Relaxed structures from a DFT study of a Si vacancy near the interface of pseudomorphic Si0.5Ge0.5 on Si(001)

They can include metastable forms and reference structures, such as a clean host or a free molecule. Learned potentials proposed many of the starting structures, and made any amorphous part.

A periodic cell (Ge60Si179, charge -4), relaxed in r2SCAN:
239
Lattice="12.174 0 0 0 12.174 0 0 0 33.1968" pbc="T T T"
Ge 7.914 0.586 0.689
Si 11.593 1.809 0.672
Si 3.049 3.014 0.73
Si 6.681 4.255 0.668
Ge 10.351 5.462 0.663
Ge 1.837 6.663 0.716
Si 5.472 7.955 0.686
Ge 9.12 9.153 0.697
Ge 0.63 10.3 0.694
Si 4.272 11.565 0.726
Ge 0.027 0.013 2.112
Si 3.652 1.202 2.116
Ge 7.25 2.444 2.111
Ge 10.997 3.62 2.102
Si 2.414 4.809 2.115
Ge 6.077 6.1 2.054
Ge 9.787 7.31 2.131
Si 1.228 8.492 2.129
Si 4.896 9.756 2.098
Si 8.482 10.953 2.128
Si 1.861 0.62 3.521
Si 5.441 1.795 3.523
Ge 9.123 3.047 3.529
Si 0.623 4.262 3.525
Ge 4.226 5.479 3.506
Ge 7.896 6.734 3.533
Si 11.634 7.884 3.525
Ge 3.055 9.156 3.516
Si 6.681 10.368 3.515
Ge 10.316 11.561 3.512
Si 6.076 0.005 4.908
Si 0.017 6.069 4.894
Si 3.641 7.312 4.908
Si 7.281 8.571 4.903
Ge 10.99 9.708 4.915
Si 2.463 11.012 4.914
Ge 9.719 1.217 5.001
Ge 1.214 2.434 4.952
Ge 4.855 3.623 4.953
Ge 8.489 4.879 4.976
Si 7.841 0.633 6.341
Ge 1.834 6.676 6.323
Ge 5.465 7.921 6.301
Ge 9.114 9.107 6.335
Ge 0.64 10.439 6.347
Si 4.262 11.616 6.29
Si 11.565 1.835 6.391
Si 3.024 3.073 6.379
Si 6.674 4.236 6.369
Ge 10.384 5.497 6.363
Si 7.25 2.433 7.733
Si 10.977 3.646 7.743
Ge 4.844 9.798 7.716
Ge 8.542 11.008 7.739
Si 0.001 0.061 7.804
Ge 3.648 1.236 7.762
Si 2.449 4.868 7.766
Ge 6.067 6.071 7.771
Si 9.706 7.299 7.775
Ge 1.192 8.542 7.753
Ge 9.112 3.047 9.098
Si 7.905 6.721 9.142
Si 1.809 0.655 9.186
Si 5.471 1.897 9.168
Ge 0.611 4.269 9.18
Si 4.226 5.474 9.174
Ge 11.512 7.932 9.199
Ge 3.023 9.182 9.198
Ge 6.689 10.398 9.171
Si 10.372 11.576 9.159
Ge 8.495 4.904 10.544
Ge 6.094 0.095 10.598
Ge 9.721 1.212 10.569
Si 1.253 2.453 10.602
Si 4.819 3.676 10.564
Si 0.014 6.109 10.588
Ge 3.639 7.296 10.611
Ge 7.298 8.526 10.588
Si 10.903 9.784 10.575
Si 2.393 11.03 10.559
Si 7.92 0.658 12.035
Ge 11.584 1.842 11.993
Si 3.038 3.101 11.998
Ge 6.649 4.268 11.992
Ge 10.347 5.54 11.976
Si 1.793 6.68 12.002
Si 5.473 7.926 11.996
Si 9.109 9.224 11.982
Ge 0.574 10.397 11.96
Ge 4.202 11.643 11.98
Si 12.14 0.012 13.407
Si 3.636 1.304 13.383
Si 7.316 2.463 13.406
Ge 10.938 3.696 13.428
Si 2.424 4.908 13.412
Ge 9.665 7.391 13.404
Ge 1.181 8.523 13.389
Ge 4.873 9.767 13.372
Si 8.538 11.018 13.384
Ge 6.043 6.132 13.454
Ge 1.809 0.655 14.76
Ge 5.47 1.875 14.814
Si 9.085 3.112 14.803
Si 0.612 4.322 14.784
Si 7.883 6.739 14.846
Ge 3.045 9.112 14.82
Ge 6.716 10.428 14.812
Si 10.338 11.595 14.783
Si 4.205 5.532 14.857
Ge 11.49 8.014 14.872
Si 6.066 0.049 16.245
Ge 9.708 1.259 16.175
Ge 1.206 2.51 16.206
Si 4.857 3.729 16.208
Si 8.499 4.919 16.189
Ge 12.158 6.113 16.225
Ge 2.423 10.985 16.212
Si 3.674 7.344 16.287
Ge 7.285 8.565 16.278
Si 10.856 9.852 16.281
Si 7.894 0.651 17.6
Si 11.544 1.867 17.588
Si 3.067 3.087 17.585
Si 6.682 4.349 17.57
Si 10.288 5.523 17.599
Si 1.835 6.73 17.603
Si 0.562 10.384 17.583
Si 4.256 11.584 17.605
Si 5.441 8.068 17.723
Si 9.042 9.293 17.73
Si 0.001 0.037 18.94
Si 3.684 1.256 18.923
Si 7.262 2.492 18.91
Si 10.921 3.688 18.945
Si 2.444 4.892 18.946
Si 1.191 8.548 18.935
Si 6.077 6.166 18.959
Si 9.688 7.377 18.957
Si 4.946 9.957 19.161
Si 8.314 11.111 19.168
Si 1.86 0.597 20.275
Si 5.588 1.552 20.275
Si 9.092 3.083 20.291
Si 0.607 4.262 20.284
Si 4.295 5.413 20.306
Si 7.85 6.876 20.348
Si 11.546 7.931 20.295
Si 3.038 9.13 20.268
Si 10.335 11.615 20.272
Si 6.405 11.259 20.98
Si 1.236 2.419 21.629
Si 4.936 3.49 21.576
Si 8.49 4.95 21.627
Si 0 6.09 21.641
Si 3.677 7.281 21.632
Si 10.925 9.763 21.642
Si 9.732 1.237 21.656
Si 7.204 8.815 21.66
Si 2.444 10.927 21.654
Si 7.84 0.383 22.769
Si 4.463 11.424 22.764
Si 11.582 1.814 22.986
Si 3.099 2.979 22.959
Si 6.706 4.188 22.966
Si 10.347 5.462 22.99
Si 1.849 6.668 22.985
Si 5.51 7.877 23
Si 9.114 9.103 23.008
Si 0.602 10.331 22.985
Si 3.756 1.08 24.205
Si 7.314 2.268 24.203
Si 10.966 3.627 24.341
Si 2.465 4.815 24.32
Si 6.094 6.02 24.327
Si 1.225 8.497 24.344
Si 4.863 9.701 24.328
Si 8.554 10.945 24.338
Si 0.014 12.153 24.346
Si 9.752 7.28 24.351
Si 1.904 0.56 25.629
Si 5.506 1.762 25.634
Si 9.112 2.953 25.631
Si 0.633 4.228 25.689
Si 4.275 5.433 25.697
Si 7.92 6.645 25.691
Si 11.58 7.881 25.709
Si 3.056 9.1 25.702
Si 6.711 10.309 25.674
Si 10.367 11.539 25.712
Si 1.264 2.385 27.017
Si 4.893 3.586 27.023
Si 8.524 4.793 27.019
Si 7.313 8.483 27.045
Si 2.45 10.931 27.048
Si 6.103 12.133 27.037
Si 9.757 1.188 27.058
Si 0.023 6.05 27.06
Si 3.66 7.265 27.053
Si 10.973 9.71 27.068
Si 7.921 0.577 28.41
Si 11.602 1.797 28.396
Si 3.069 3.007 28.402
Si 6.706 4.211 28.403
Si 10.353 5.425 28.393
Si 1.842 6.667 28.428
Si 5.488 7.875 28.41
Si 9.136 9.097 28.416
Si 0.629 10.33 28.419
Si 4.278 11.538 28.409
Si 3.664 1.187 29.778
Si 7.312 2.395 29.783
Si 10.983 3.617 29.772
Si 2.459 4.836 29.776
Si 6.092 6.043 29.768
Si 9.74 7.258 29.764
Si 1.235 8.505 29.782
Si 4.88 9.706 29.767
Si 8.528 10.93 29.779
Si 0.023 12.155 29.78
Si 9.147 3.012 31.135
Si 0.633 4.232 31.14
Si 7.909 6.668 31.137
Si 11.568 7.891 31.122
Si 3.062 9.114 31.148
Si 6.694 10.328 31.138
Si 10.363 11.553 31.131
Si 1.847 0.588 31.157
Si 5.478 1.806 31.152
Si 4.274 5.454 31.155
Si 9.775 1.2 32.507
Si 1.244 2.417 32.524
Si 4.857 3.624 32.529
Si 8.497 4.831 32.489
Si 0.017 6.071 32.473
Si 3.679 7.296 32.512
Si 7.286 8.499 32.497
Si 10.962 9.723 32.478
Si 2.481 10.941 32.519
Si 6.062 12.143 32.505

A periodic cell (Ge60Si179, charge -4), relaxed in r2SCAN:
239
Lattice="12.174 0 0 0 12.174 0 0 0 33.1968" pbc="T T T"
Ge 7.926 0.602 0.688
Si 11.605 1.827 0.669
Si 3.059 3.029 0.728
Si 6.688 4.271 0.669
Ge 10.359 5.478 0.664
Ge 1.846 6.678 0.717
Si 5.48 7.973 0.689
Ge 9.133 9.172 0.698
Ge 0.645 10.321 0.696
Si 4.283 11.581 0.725
Ge 0.031 0.027 2.113
Si 3.655 1.212 2.116
Ge 7.253 2.454 2.11
Ge 11 3.631 2.101
Si 2.417 4.818 2.115
Ge 6.077 6.111 2.055
Ge 9.789 7.322 2.132
Si 1.232 8.504 2.13
Si 4.897 9.767 2.1
Si 8.485 10.964 2.128
Si 1.864 0.619 3.523
Si 5.445 1.795 3.522
Ge 9.126 3.049 3.528
Si 0.627 4.263 3.526
Ge 4.228 5.479 3.508
Ge 7.898 6.736 3.533
Si 11.637 7.885 3.524
Ge 3.058 9.155 3.518
Si 6.684 10.368 3.515
Ge 10.321 11.563 3.511
Si 0.013 6.065 4.894
Si 3.636 7.306 4.912
Si 7.276 8.566 4.906
Ge 10.984 9.702 4.913
Si 2.456 11.004 4.916
Si 6.07 12.172 4.909
Ge 9.715 1.213 4.998
Ge 1.212 2.429 4.951
Ge 4.852 3.617 4.954
Ge 8.485 4.875 4.976
Si 7.838 0.617 6.338
Ge 1.83 6.659 6.326
Ge 5.461 7.907 6.304
Ge 9.11 9.093 6.336
Ge 0.633 10.417 6.349
Si 4.255 11.598 6.29
Si 11.563 1.818 6.388
Si 3.022 3.056 6.379
Si 6.671 4.223 6.371
Ge 10.381 5.482 6.362
Si 7.243 2.412 7.729
Si 10.968 3.625 7.74
Ge 4.828 9.777 7.721
Ge 8.529 10.988 7.739
Si 12.161 0.036 7.799
Ge 3.633 1.21 7.761
Si 2.441 4.845 7.766
Ge 6.057 6.051 7.774
Si 9.696 7.279 7.777
Ge 1.176 8.515 7.761
Ge 9.106 3.014 9.096
Si 7.898 6.694 9.144
Si 1.792 0.615 9.183
Si 5.462 1.861 9.158
Ge 0.602 4.233 9.178
Si 4.216 5.444 9.177
Ge 11.497 7.894 9.212
Ge 3.006 9.15 9.204
Ge 6.677 10.367 9.17
Si 10.361 11.546 9.157
Ge 8.487 4.867 10.539
Ge 6.078 0.059 10.598
Ge 9.706 1.176 10.572
Si 1.224 2.404 10.596
Si 4.806 3.632 10.552
Si 12.172 6.059 10.597
Ge 3.616 7.26 10.618
Ge 7.281 8.494 10.59
Si 10.883 9.751 10.576
Si 2.365 10.993 10.568
Si 7.906 0.608 12.035
Ge 11.563 1.789 12.008
Si 3.017 3.04 11.97
Ge 6.641 4.212 11.973
Ge 10.338 5.463 11.99
Si 1.768 6.64 12.012
Si 5.453 7.885 11.996
Si 9.094 9.18 11.985
Ge 0.543 10.361 11.976
Ge 4.184 11.597 11.977
Si 3.607 1.254 13.371
Si 7.303 2.413 13.4
Si 2.394 4.83 13.381
Ge 6.026 6.067 13.425
Ge 9.667 7.333 13.384
Ge 1.144 8.485 13.402
Ge 4.853 9.725 13.377
Si 8.518 10.968 13.393
Si 12.095 12.137 13.442
Ge 10.899 3.61 13.474
Ge 1.786 0.608 14.761
Ge 5.448 1.824 14.783
Si 0.599 4.253 14.786
Si 4.177 5.441 14.801
Si 7.883 6.651 14.792
Ge 3.014 9.079 14.821
Ge 6.7 10.37 14.818
Si 10.291 11.532 14.837
Si 9.043 2.986 14.866
Ge 11.451 7.977 14.896
Si 6.042 0.019 16.224
Ge 1.162 2.439 16.227
Si 4.836 3.665 16.186
Si 8.492 4.852 16.173
Ge 12.159 6.062 16.205
Si 3.633 7.242 16.201
Ge 7.318 8.464 16.215
Ge 2.369 10.947 16.234
Ge 9.581 1.111 16.314
Si 10.768 9.782 16.346
Si 6.672 4.275 17.542
Si 11.489 1.776 17.614
Si 3.049 3.037 17.581
Si 10.309 5.442 17.566
Si 1.832 6.699 17.584
Si 5.433 7.914 17.554
Si 0.501 10.348 17.605
Si 4.249 11.542 17.57
Si 7.737 0.395 17.806
Si 8.929 9.228 17.815
Si 3.633 1.198 18.93
Si 7.26 2.43 18.892
Si 10.927 3.632 18.936
Si 2.45 4.872 18.932
Si 6.113 6.11 18.91
Si 9.765 7.304 18.893
Si 1.283 8.555 18.927
Si 5.158 9.828 18.9
Si 12.002 12.118 19.002
Si 7.598 10.642 19.61
Si 3.213 9.2 20.198
Si 1.765 0.586 20.262
Si 5.475 1.833 20.295
Si 9.102 3.012 20.282
Si 0.61 4.258 20.27
Si 4.293 5.497 20.273
Si 7.961 6.708 20.278
Si 11.606 7.93 20.268
Si 10.058 11.464 20.294
Si 7.46 8.721 21.398
Si 6.307 12.098 21.401
Si 9.765 1.198 21.643
Si 1.24 2.435 21.625
Si 4.893 3.673 21.631
Si 8.548 4.867 21.621
Si 0.041 6.104 21.623
Si 3.726 7.365 21.591
Si 11.001 9.766 21.631
Si 2.519 10.967 21.598
Si 5.626 8.02 22.836
Si 4.431 11.579 22.843
Si 7.923 0.633 22.969
Si 11.593 1.836 22.981
Si 3.076 3.054 22.976
Si 6.729 4.278 22.986
Si 10.384 5.485 22.978
Si 1.893 6.725 22.956
Si 9.181 9.12 22.964
Si 0.684 10.355 22.955
Si 0.054 0.002 24.322
Si 3.742 1.198 24.268
Si 7.339 2.448 24.344
Si 10.998 3.664 24.342
Si 2.481 4.893 24.325
Si 6.148 6.167 24.265
Si 9.78 7.311 24.341
Si 1.267 8.534 24.329
Si 4.943 9.766 24.267
Si 8.565 10.966 24.309
Si 1.902 0.615 25.652
Si 5.514 1.839 25.689
Si 9.169 3.054 25.7
Si 0.655 4.285 25.693
Si 4.326 5.522 25.652
Si 7.952 6.706 25.69
Si 11.613 7.923 25.693
Si 3.116 9.15 25.653
Si 6.743 10.36 25.674
Si 10.39 11.571 25.68
Si 6.126 0.006 27.044
Si 1.275 2.442 27.028
Si 4.912 3.68 27.03
Si 3.697 7.325 27.033
Si 7.34 8.534 27.049
Si 2.487 10.966 27.027
Si 9.783 1.22 27.051
Si 8.554 4.878 27.058
Si 0.041 6.102 27.061
Si 10.994 9.749 27.052
Si 7.948 0.615 28.41
Si 11.617 1.836 28.4
Si 3.088 3.068 28.401
Si 6.728 4.264 28.418
Si 10.382 5.49 28.417
Si 1.872 6.718 28.411
Si 5.514 7.918 28.409
Si 9.163 9.142 28.416
Si 0.658 10.365 28.398
Si 4.299 11.576 28.407
Si 0.047 0.013 29.771
Si 3.684 1.232 29.767
Si 7.328 2.432 29.782
Si 10.992 3.655 29.774
Si 2.471 4.886 29.776
Si 6.108 6.088 29.779
Si 9.759 7.31 29.781
Si 1.252 8.544 29.774
Si 4.897 9.743 29.768
Si 8.549 10.967 29.781
Si 1.868 0.62 31.15
Si 9.16 3.044 31.137
Si 0.646 4.266 31.138
Si 7.926 6.704 31.145
Si 11.591 7.93 31.128
Si 3.077 9.144 31.145
Si 6.712 10.357 31.138
Si 10.387 11.583 31.128
Si 5.495 1.834 31.15
Si 4.287 5.487 31.159
Si 9.788 1.225 32.504
Si 1.255 2.443 32.518
Si 4.865 3.648 32.528
Si 8.504 4.857 32.493
Si 0.025 6.098 32.473
Si 3.687 7.323 32.514
Si 7.295 8.528 32.503
Si 10.977 9.754 32.482
Si 2.494 10.969 32.515
Si 6.074 12.168 32.505

A periodic cell (Ge60Si179, charge -3, net moment 1 μB), relaxed in r2SCAN:
239
Lattice="12.174 0 0 0 12.174 0 0 0 33.1968" pbc="T T T"
Ge 7.903 0.608 0.688
Si 11.583 1.83 0.671
Si 3.037 3.034 0.726
Si 6.664 4.278 0.668
Ge 10.339 5.482 0.667
Ge 1.829 6.683 0.716
Si 5.462 7.978 0.688
Ge 9.114 9.174 0.701
Ge 0.626 10.325 0.696
Si 4.264 11.586 0.721
Ge 0.021 0.031 2.112
Si 3.647 1.217 2.113
Ge 7.242 2.462 2.109
Ge 10.992 3.636 2.102
Si 2.409 4.824 2.115
Ge 6.07 6.119 2.056
Ge 9.782 7.326 2.134
Si 1.225 8.508 2.128
Si 4.89 9.774 2.098
Si 8.476 10.971 2.128
Si 1.861 0.615 3.52
Si 5.441 1.791 3.521
Ge 9.123 3.042 3.526
Si 0.624 4.258 3.526
Ge 4.228 5.475 3.507
Ge 7.898 6.729 3.534
Si 11.636 7.88 3.525
Ge 3.057 9.151 3.516
Si 6.682 10.363 3.516
Ge 10.318 11.556 3.513
Si 0.023 6.061 4.897
Si 3.647 7.303 4.911
Si 7.285 8.561 4.906
Ge 10.991 9.697 4.916
Si 2.465 11.001 4.914
Si 6.08 12.17 4.907
Ge 9.724 1.208 4.999
Ge 1.221 2.425 4.951
Ge 4.863 3.615 4.953
Ge 8.497 4.869 4.975
Si 7.852 0.603 6.339
Ge 1.846 6.648 6.325
Ge 5.477 7.891 6.303
Ge 9.123 9.077 6.338
Ge 0.647 10.405 6.347
Si 4.27 11.587 6.288
Si 11.577 1.804 6.388
Si 3.038 3.045 6.376
Si 6.691 4.206 6.368
Ge 10.398 5.466 6.363
Si 7.271 2.398 7.734
Si 10.995 3.61 7.745
Ge 4.856 9.765 7.715
Ge 8.553 10.975 7.74
Si 0.01 0.023 7.8
Ge 3.661 1.202 7.758
Si 2.467 4.835 7.765
Ge 6.088 6.035 7.77
Si 9.721 7.263 7.778
Ge 1.204 8.506 7.757
Ge 9.139 2.989 9.104
Si 7.928 6.665 9.148
Si 1.826 0.598 9.177
Si 5.493 1.841 9.162
Ge 0.637 4.215 9.18
Si 4.254 5.417 9.171
Ge 11.53 7.876 9.207
Ge 3.041 9.13 9.196
Ge 6.706 10.344 9.169
Si 10.388 11.525 9.16
Ge 8.522 4.838 10.549
Ge 6.115 0.038 10.596
Ge 9.753 1.153 10.583
Si 1.277 2.388 10.595
Si 4.847 3.61 10.56
Si 0.037 6.045 10.594
Ge 3.67 7.238 10.599
Ge 7.32 8.47 10.588
Si 10.921 9.729 10.577
Si 2.412 10.975 10.556
Si 7.945 0.583 12.035
Ge 11.628 1.767 12.008
Si 3.07 3.005 11.986
Ge 6.678 4.178 11.993
Ge 10.378 5.443 11.988
Si 1.835 6.606 11.988
Si 5.5 7.852 11.994
Si 9.134 9.148 11.985
Ge 0.596 10.337 11.959
Ge 4.227 11.568 11.977
Si 3.669 1.214 13.394
Si 7.34 2.371 13.421
Si 2.446 4.807 13.378
Ge 6.068 6.043 13.438
Ge 9.698 7.302 13.395
Ge 1.233 8.455 13.359
Ge 4.904 9.694 13.371
Si 8.568 10.944 13.386
Si 0.018 12.116 13.434
Ge 10.961 3.595 13.461
Ge 1.875 0.553 14.809
Ge 5.502 1.758 14.836
Si 9.101 2.983 14.843
Si 0.658 4.228 14.784
Si 4.221 5.403 14.815
Si 7.914 6.625 14.827
Ge 11.559 7.913 14.821
Ge 3.075 9.044 14.818
Ge 6.752 10.331 14.813
Si 10.37 11.527 14.781
Ge 1.241 2.424 16.224
Si 4.878 3.62 16.2
Si 8.518 4.809 16.196
Ge 0.021 6.027 16.206
Si 3.664 7.209 16.205
Ge 7.329 8.45 16.244
Si 10.96 9.756 16.197
Ge 9.7 1.122 16.253
Ge 2.525 10.89 16.297
Si 6.112 12.103 16.283
Si 11.563 1.8 17.596
Si 3.107 2.994 17.611
Si 6.699 4.193 17.571
Si 10.329 5.429 17.57
Si 1.855 6.664 17.595
Si 5.441 7.846 17.596
Si 9.186 9.13 17.598
Si 0.596 10.328 17.583
Si 7.896 0.424 17.728
Si 4.398 11.419 17.735
Si 7.305 2.358 18.948
Si 10.943 3.629 18.94
Si 2.466 4.833 18.95
Si 6.119 6.036 18.922
Si 9.729 7.27 18.909
Si 1.207 8.501 18.933
Si 0.012 12.162 18.943
Si 3.72 1.147 18.967
Si 5.071 9.575 19.158
Si 8.443 10.723 19.168
Si 1.849 0.589 20.29
Si 9.091 3.109 20.297
Si 0.606 4.259 20.283
Si 4.294 5.441 20.299
Si 7.816 6.98 20.258
Si 11.54 7.922 20.279
Si 3.049 9.097 20.265
Si 10.341 11.578 20.276
Si 5.547 1.661 20.36
Si 7.008 9.408 20.966
Si 9.707 1.249 21.638
Si 1.219 2.43 21.636
Si 4.902 3.581 21.637
Si 8.458 5.038 21.569
Si 12.159 6.101 21.633
Si 3.653 7.295 21.649
Si 2.465 10.938 21.645
Si 10.948 9.773 21.651
Si 6.192 11.881 21.651
Si 5.553 8.135 22.763
Si 8.935 9.271 22.767
Si 7.879 0.643 23.003
Si 11.544 1.856 22.984
Si 3.043 3.061 22.991
Si 6.692 4.34 22.968
Si 10.294 5.543 22.96
Si 1.812 6.711 22.987
Si 0.614 10.369 22.986
Si 4.283 11.596 23.002
Si 6.081 6.254 24.206
Si 9.639 7.442 24.208
Si 12.164 0.027 24.344
Si 3.643 1.242 24.347
Si 7.3 2.502 24.326
Si 10.929 3.707 24.322
Si 2.428 4.897 24.34
Si 1.202 8.545 24.346
Si 4.843 9.75 24.329
Si 8.532 10.994 24.33
Si 4.284 5.565 25.63
Si 7.89 6.76 25.637
Si 11.49 7.968 25.633
Si 1.814 0.647 25.703
Si 5.476 1.876 25.688
Si 9.12 3.085 25.698
Si 0.588 4.303 25.689
Si 3.029 9.159 25.703
Si 6.684 10.382 25.673
Si 10.337 11.597 25.708
Si 6.08 0.034 27.041
Si 4.87 3.723 27.018
Si 8.503 4.93 27.026
Si 12.13 6.145 27.022
Si 3.636 7.333 27.05
Si 7.29 8.559 27.041
Si 9.732 1.256 27.061
Si 1.199 2.478 27.056
Si 10.944 9.769 27.058
Si 2.422 10.989 27.057
Si 7.9 0.639 28.413
Si 11.557 1.861 28.425
Si 3.043 3.098 28.392
Si 6.689 4.3 28.402
Si 10.326 5.516 28.405
Si 1.797 6.732 28.397
Si 5.467 7.938 28.406
Si 9.112 9.16 28.416
Si 0.6 10.378 28.418
Si 4.254 11.601 28.408
Si 0 0.031 29.783
Si 3.644 1.26 29.762
Si 7.289 2.465 29.774
Si 10.943 3.688 29.778
Si 2.418 4.908 29.769
Si 6.071 6.113 29.776
Si 9.72 7.332 29.78
Si 1.211 8.555 29.779
Si 4.861 9.765 29.765
Si 8.51 10.988 29.781
Si 1.834 0.634 31.147
Si 5.46 1.855 31.144
Si 9.12 3.062 31.14
Si 0.607 4.278 31.139
Si 4.247 5.504 31.148
Si 7.891 6.717 31.145
Si 11.555 7.938 31.133
Si 3.045 9.154 31.142
Si 6.678 10.371 31.137
Si 10.347 11.594 31.137
Si 6.049 0.013 32.5
Si 9.758 1.242 32.507
Si 1.227 2.455 32.518
Si 4.835 3.668 32.522
Si 8.477 4.874 32.496
Si 0 6.11 32.479
Si 3.663 7.337 32.512
Si 7.272 8.543 32.503
Si 10.951 9.765 32.488
Si 2.469 10.981 32.512
